Relaxed structures from a DFT study of an O vacancy near the interface of amorphous HfO2 on amorphous InGa3Zn2O8

They can include metastable forms and reference structures, such as a clean host or a free molecule. Learned potentials proposed many of the starting structures, and made any amorphous part.

A periodic cell (Ga60Hf80In20O319Zn40), relaxed in HSE06:
519
Lattice="11 11 0 -11 11 0 0 0 25.96" pbc="T T T"
O -4.748 8.406 0.012
O 6.274 8.388 0.011
Ga 0.857 4.845 0.166
Ga 0.855 15.855 0.17
O 0.637 1.348 0.403
O 0.637 12.344 0.394
Ga -9.208 9.373 0.564
Ga 1.802 9.358 0.566
O 4.508 5.748 0.73
O -6.718 10.99 0.664
O 4.295 10.984 0.665
O 4.494 16.751 0.728
O 0.483 8.092 0.843
O 0.474 19.105 0.843
O -0.73 5.842 0.932
O -7.577 8.462 0.908
O 3.439 8.458 0.912
O -0.734 16.853 0.935
Zn -6.239 12.889 0.998
Zn 4.761 12.89 0.988
In -1.247 2.435 1.106
In -1.248 13.435 1.107
O -3.286 9.96 1.296
O 7.709 9.967 1.294
O 1.824 5.509 1.651
O -3.825 5.852 1.698
Zn -3.707 11.845 1.695
Zn 7.29 11.851 1.697
O 1.813 16.514 1.656
O -3.822 16.852 1.707
Zn -3.933 7.965 1.776
Zn 7.067 7.968 1.791
In -1.216 9.799 1.827
In 9.776 9.802 1.837
O -9.967 10.377 1.957
O 1.041 10.37 1.953
Ga -6.513 9.772 2.09
Ga 4.498 9.772 2.1
Ga 1.403 12.286 2.146
O -4.779 13.615 2.139
O 6.21 13.621 2.137
Zn -5.298 15.574 2.083
Zn 5.692 15.582 2.07
Ga -9.597 12.293 2.153
O -7.848 13.029 2.196
O 3.15 13.025 2.187
Ga 0.511 6.768 2.254
O -1.993 7.777 2.345
Ga 0.496 17.774 2.256
O 0.589 3.026 2.409
O 0.588 14.02 2.401
In 3.451 17.765 2.448
O -1.994 18.785 2.357
O -2.103 3.728 2.539
Ga -2.108 5.616 2.524
In 3.468 6.763 2.456
O -1.651 11.85 2.474
O 9.34 11.855 2.476
Ga -2.115 16.612 2.539
O -2.097 14.725 2.551
Zn 2.615 3.848 2.704
Zn 2.608 14.843 2.695
O -5.799 8.073 2.859
O 5.218 8.077 2.874
O -5.232 11.044 2.975
O 5.776 11.05 2.99
O 1.722 7.844 3.136
O 1.708 18.846 3.139
O 4.225 4.909 3.371
O 4.216 15.912 3.365
O -0.407 5.791 3.538
O -7.668 10.165 3.472
O 3.338 10.166 3.476
O -0.414 16.789 3.541
Zn -3.451 13.874 3.617
Zn 7.543 13.885 3.605
Ga -9.499 9.65 3.734
Ga 1.509 9.647 3.733
Zn -6.957 12.003 3.715
Zn 4.046 12.008 3.706
Ga 0.163 4.072 3.9
Ga 0.15 15.064 3.89
O -0.706 9.629 3.975
O -0.708 20.636 3.979
O 1.17 11.745 4.088
O -9.834 11.753 4.092
O -2.812 6.042 4.29
O -2.821 17.044 4.303
In -1.959 7.951 4.489
Ga -4.261 10.633 4.456
Ga 6.743 10.643 4.476
In -0.916 11.782 4.505
In 10.083 11.787 4.507
In -1.956 18.95 4.502
O 1.897 4.286 4.573
O 1.887 15.271 4.561
Ga -5.576 7.867 4.709
Ga 5.446 7.866 4.733
O -3.918 8.868 4.672
O 7.092 8.879 4.685
O 3.481 6.899 4.881
O -2.98 11.938 4.94
O 3.458 17.894 4.885
O -0.758 2.964 5.043
O 8.026 11.947 4.955
O -0.758 13.955 5.038
O -4.401 14.566 5.088
O 6.607 14.561 5.094
Ga 3.467 5.056 5.171
Ga 3.446 16.051 5.157
O -7.318 12.946 5.294
O 3.687 12.946 5.288
Ga -3.783 5.191 5.545
O 1.615 9.285 5.587
Ga -3.782 16.185 5.567
O 1.61 20.297 5.587
O -5.106 6.43 5.711
O 5.902 6.432 5.744
O -5.141 11.208 5.965
O 5.875 11.22 5.992
In -9.098 12.234 6.031
In 1.906 12.232 6.027
Ga 2.774 8.021 6.133
Ga 2.744 19.011 6.136
Zn -5.934 13.904 6.173
Zn 5.067 13.902 6.168
O -6.44 8.677 6.337
O -1.268 7.89 6.444
O 4.58 8.677 6.354
O -1.251 18.878 6.444
O -0.201 0.313 6.563
O -0.196 11.31 6.555
Zn 0.014 9.31 6.683
Zn 0.014 20.306 6.692
Ga -0.556 3.395 6.811
O 4.083 4.529 6.845
Ga -3.566 12.066 6.756
Ga 7.449 12.096 6.77
Ga -0.549 14.395 6.805
O 4.071 15.527 6.828
Ga -6.271 10.36 7.108
Ga 4.742 10.36 7.12
O 1.039 2.621 7.327
O -0.451 5.138 7.307
O -3.044 5.184 7.259
O 1.049 13.621 7.318
O -0.46 16.137 7.295
O -3.059 16.166 7.286
Zn -5.337 7.23 7.409
O -7.981 10.992 7.398
O 3.033 10.995 7.396
Zn 5.668 7.183 7.47
O -1.913 2.32 7.586
Ga -1.866 6.607 7.615
O -4.68 13.295 7.56
O -1.903 13.308 7.566
O 6.321 13.317 7.574
Ga -1.878 17.602 7.622
O 2.093 7.405 7.718
O 2.022 18.432 7.719
O -2.692 10.739 7.777
O 8.304 10.761 7.807
O -3.594 7.636 8.226
O 7.443 7.658 8.176
Ga -1.091 11.637 8.19
Ga 9.918 11.636 8.202
Zn 0.943 5.901 8.278
Zn 0.873 16.907 8.347
O -5.223 10.375 8.597
O 5.776 10.371 8.624
In -3.317 3.622 8.666
O 0.424 9.796 8.658
In -3.297 14.56 8.677
O 0.388 20.808 8.678
Ga 4.258 4.664 8.798
Ga -3.548 9.402 8.849
Ga 7.447 9.394 8.823
Ga 4.199 15.681 8.761
O -6.463 6.66 8.877
Ga -8.811 10.337 8.914
Ga 2.208 10.336 8.912
Zn 1.779 2.678 9.025
O 4.617 6.614 8.967
Zn 1.768 13.674 9.027
O -0.788 6.901 9.206
Zn -5.533 12.51 9.167
Zn 5.455 12.567 9.181
O -7.234 13.875 9.158
O 3.766 13.891 9.154
O -0.834 17.883 9.236
Ga 2.849 18.392 9.44
Ga 2.909 7.365 9.453
O 6.009 15.652 9.55
O 2.376 5.465 9.608
O -7.546 9.179 9.587
O 3.467 9.168 9.581
O -4.966 15.544 9.602
O 2.359 16.476 9.608
Ga -0.257 8.692 10.012
O -9.065 11.785 9.973
O 1.959 11.789 9.973
O -1.09 11.965 10.023
O 9.881 11.976 10.04
Ga -0.271 19.643 10.008
O 8.947 9.248 10.144
O -2.045 9.301 10.123
O -3.817 12.967 10.066
O 7.141 13.123 10.111
In -4.688 6.647 10.188
In -4.387 17.527 10.29
O -2.123 4.173 10.43
O -4.571 8.825 10.476
O 6.473 8.807 10.468
O -2.136 15.047 10.466
O 1.362 7.834 10.599
Ga 4.892 9.872 10.631
O 1.351 18.845 10.601
Ga -1.431 5.875 10.667
Ga -6.132 9.877 10.674
O 4.819 11.697 10.75
O 1.082 14.182 10.744
Ga -1.719 16.884 10.711
O 1.117 3.167 10.765
O -6.186 11.694 10.763
Ga -2.677 11.893 11.014
Ga 8.303 12.058 11.014
Zn -10.528 11.451 11.139
Zn 0.488 11.466 11.132
O -2.857 6.84 11.162
In -7.685 12.998 11.193
In 3.323 13.002 11.201
Ga 1.851 4.827 11.398
Ga 1.785 15.827 11.404
Zn -3.821 14.39 11.527
Zn 7.27 14.576 11.57
O 3.526 4.016 11.706
O -0.018 5.35 11.702
Ga -3.042 8.784 11.675
Ga 7.914 9.07 11.677
O 3.494 15.02 11.697
O -0.162 16.378 11.676
O 5.191 6.629 11.826
O 0.111 9.615 11.844
O -5.924 6.667 11.865
O 0.085 20.61 11.852
In -0.763 14.171 11.999
In -0.68 3.176 12.065
O -3.276 10.645 12.215
O 7.639 10.811 12.213
O -6.453 9.379 12.394
O 4.608 9.39 12.373
Ga 4.749 5.044 12.508
Ga 1.16 8.055 12.482
O -2.67 13.059 12.509
O 8.39 13.178 12.511
Ga 4.696 16.052 12.518
Ga 1.136 19.048 12.485
O 0.019 1.31 12.834
O 2.13 6.336 12.82
O -0.018 12.318 12.809
O 2.067 17.317 12.793
O -8.163 11.965 12.926
O 2.822 11.964 12.928
O -4.786 15.061 12.976
O 6.21 15.135 12.986
Zn 5.73 8.012 13.141
O 7.69 7.982 13.068
Zn -5.305 8.044 13.195
O 1.252 14.753 13.312
O 1.283 3.744 13.355
O -0.378 7.441 13.421
O -3.399 8.21 13.359
O -0.387 18.455 13.445
Zn -0.602 10.424 13.458
Zn -0.569 21.429 13.477
Zn -7.534 10.231 13.622
Zn 3.505 10.235 13.6
O -1.277 4.236 13.827
O -1.317 15.189 13.813
Hf 0.208 16.534 13.845
Hf 0.27 5.556 13.88
O 2.153 8.635 14.032
O 2.127 19.623 14.036
Hf 1.61 1.971 14.107
Hf -3.568 11.794 14.084
Hf 7.422 11.888 14.123
Hf 1.554 12.976 14.075
O 4.314 5.259 14.352
O 4.271 16.246 14.365
Zn -2.061 7.492 14.531
Zn -2.05 18.518 14.497
Hf 3.208 6.942 14.699
O -2.059 10.673 14.728
O 8.927 10.717 14.691
O -5.253 13.002 14.726
O 5.738 13.068 14.736
Hf 3.164 17.931 14.7
O 4.974 7.948 14.923
O -6.08 7.92 14.975
Hf -5.289 14.995 15.045
O -10.476 10.761 15.076
O 0.541 10.786 15.057
Hf 5.724 15.058 15.059
O -4.87 10.597 15.278
O 6.152 10.649 15.264
O -2.516 13.119 15.338
O 1.634 16.695 15.339
O 1.679 5.716 15.368
O 8.503 13.163 15.352
O -7.71 10.593 15.52
O 3.339 10.579 15.51
O -7.922 13.473 15.498
O 3.026 13.452 15.49
O -3.679 5.08 15.615
O -0.909 5.975 15.629
O -3.703 16.043 15.594
O -0.948 16.947 15.609
O 0.417 13.185 15.748
O 0.463 2.155 15.776
Hf -1.861 4.129 15.818
Hf -1.887 15.086 15.798
O 7.97 7.997 16.061
Hf 1.604 9.464 16.137
Hf -1.047 11.842 16.103
Hf 9.963 11.847 16.104
Hf -6.375 11.962 16.122
Hf 4.59 12.013 16.112
O -3.025 7.905 16.156
Hf -9.414 9.448 16.158
Hf -4.829 8.844 16.43
Hf 6.155 8.884 16.424
O 2.755 7.702 16.587
O 2.714 18.672 16.594
O 0.027 8.122 16.72
O -0.002 19.103 16.708
O -0.035 4.11 17.043
O -5.597 14.935 17.041
O 5.405 14.953 17.044
O -0.06 15.108 17.044
Hf 0.691 6.208 17.088
Hf 1.818 13.984 17.144
Hf 0.659 17.188 17.058
Hf 1.852 2.984 17.158
O 5.497 7.18 17.528
O -0.917 10.383 17.508
O 10.09 10.381 17.492
O -5.507 7.172 17.565
O -5.038 12.194 17.623
O 5.933 12.198 17.616
O -2.549 4.268 17.728
Hf -1.859 8.491 17.749
O -2.573 15.26 17.714
Hf -1.871 19.49 17.721
Hf -4.15 5.608 17.83
Hf -4.175 16.588 17.804
O -1.454 1.825 17.882
O -6.068 9.701 17.902
O -3.523 9.664 17.922
O 4.94 9.698 17.935
O 7.475 9.676 17.911
O -8.851 10.086 17.897
O 2.158 10.116 17.875
O -1.47 12.834 17.879
O -7.492 12.854 17.883
O 3.489 12.879 17.88
O 2.18 4.827 18.01
O 2.158 15.827 17.991
Hf -7.313 8.067 18.436
Hf 3.695 8.065 18.439
O 1.071 1.785 18.569
O 1.044 12.773 18.555
O -2.761 17.838 18.63
O -2.755 6.834 18.688
Hf -5.722 13.818 18.813
Hf 5.268 13.828 18.809
Hf -0.928 3.635 18.903
O -0.239 5.749 18.912
Hf -0.953 14.647 18.895
O -0.251 16.759 18.901
O 1.665 7.501 18.977
O 1.662 18.512 18.989
Hf -4.59 10.922 19.22
Hf 6.391 10.925 19.217
Hf -0.927 11.427 19.25
Hf 10.061 11.402 19.254
Hf -8.324 11.492 19.316
Hf 2.66 11.499 19.314
O -4.925 15.741 19.431
O 6.096 15.732 19.446
O -0.859 8.412 19.55
O -0.874 19.436 19.53
O 3.841 6.434 19.665
O 3.83 17.423 19.657
O -4.085 13.083 19.811
O 6.902 13.081 19.802
Hf 1.781 5.613 19.923
Hf 1.771 16.62 19.907
O -6.371 11.924 19.985
O 4.611 11.929 19.985
O -7.729 9.407 20.087
O 3.25 9.405 20.087
O -2.634 10.798 20.114
O 8.348 10.799 20.113
O -10.227 10.777 20.17
O 0.774 10.77 20.16
O 0.739 3.889 20.327
O -2.125 4.507 20.281
O 0.722 14.899 20.315
O -2.152 15.527 20.258
O -1.113 2.062 20.445
Hf -1.538 6.493 20.449
O -6.815 14.43 20.437
O 4.182 14.436 20.436
Hf -1.548 17.504 20.427
Hf 0.967 8.761 20.509
O -1.136 13.083 20.457
Hf 0.959 19.763 20.502
O -4.859 9.742 20.927
O 6.127 9.747 20.932
O -8.628 12.581 21.136
O 2.347 12.604 21.133
Hf 4.733 5.314 21.184
Hf 4.72 16.32 21.188
O 0.412 6.781 21.267
O -2.939 7.682 21.326
Hf -3.4 14.263 21.285
Hf 7.569 14.278 21.273
O 0.397 17.793 21.258
O -2.958 18.681 21.303
Hf 0.57 2.268 21.522
Hf 0.55 13.302 21.536
O 2.658 5.592 21.746
O 2.643 16.594 21.736
Hf -2.897 9.625 21.802
Hf 8.089 9.624 21.798
Hf -6.629 9.05 21.867
Hf 4.361 9.045 21.868
O -0.727 9.468 21.93
O -0.749 20.467 21.922
O -4.383 4.918 21.99
O -5.724 7.182 22.004
O 5.281 7.179 22.006
Hf -6.787 13.002 22.004
Hf 4.194 13.004 22.002
O -4.373 15.906 21.982
O 2.279 8.433 22.143
O 2.274 19.438 22.134
O -1.878 5.722 22.498
O -6.756 10.963 22.531
O 4.218 10.962 22.527
O -4.775 13.15 22.512
O 6.205 13.156 22.507
O -1.875 16.719 22.467
O -2.319 2.802 22.903
O -2.304 13.814 22.928
O -6.767 14.965 22.901
O 4.217 14.97 22.899
Hf -3.774 17.677 22.937
Hf -3.778 6.688 22.951
O 0.478 3.447 23.122
Hf 1.628 6.764 23.075
O 0.469 14.475 23.133
Hf 1.624 17.77 23.065
O 0.421 0.924 23.235
O 0.422 11.937 23.239
O -3.853 8.728 23.461
O 7.173 8.709 23.47
O -2.331 10.741 23.486
O 8.654 10.748 23.481
Hf -0.338 10.147 23.737
Hf -0.358 21.145 23.728
Hf -1.33 4.338 23.83
Hf -1.349 15.378 23.857
O 0.338 8.204 23.971
O -6.75 8.923 24.014
O 4.268 8.924 24.015
O -7.835 12.705 24.018
O 3.159 12.709 24.026
O 0.332 19.211 23.967
O 3.094 6.358 24.409
Hf -3.903 13.217 24.414
Hf 7.092 13.22 24.402
O 3.089 17.36 24.398
O 0.295 5.784 24.495
O -5.226 5.974 24.466
O 5.78 5.97 24.461
O 0.3 16.796 24.5
Hf -7.073 10.86 24.565
Hf 3.922 10.86 24.564
Hf 1.27 2.161 24.673
O -2.572 6.697 24.749
O -4.916 11.316 24.706
O 6.078 11.319 24.694
Hf 1.262 13.179 24.673
O -2.539 17.623 24.724
Hf 4.134 4.485 24.78
Hf 4.13 15.49 24.779
O -2.984 3.975 24.989
O -9.075 10.316 24.974
O 1.928 10.296 24.972
O -2.992 14.965 25.016
Hf -3.506 9.936 25.132
Hf 7.487 9.94 25.133
Hf -0.815 7.356 25.387
Hf -6.389 7.46 25.359
Hf 4.622 7.457 25.359
O -5.59 14.01 25.408
O 5.413 14.017 25.402
Hf -0.816 18.363 25.387
O -0.338 3.489 25.52
O 2.319 3.818 25.457
O -1.396 9.421 25.493
O -0.34 14.5 25.529
O 2.319 14.827 25.465
O -1.413 20.415 25.485
Zn -3.782 5.515 25.791
Zn -3.793 16.514 25.801
O -2.781 12.335 25.895
O 8.21 12.344 25.892
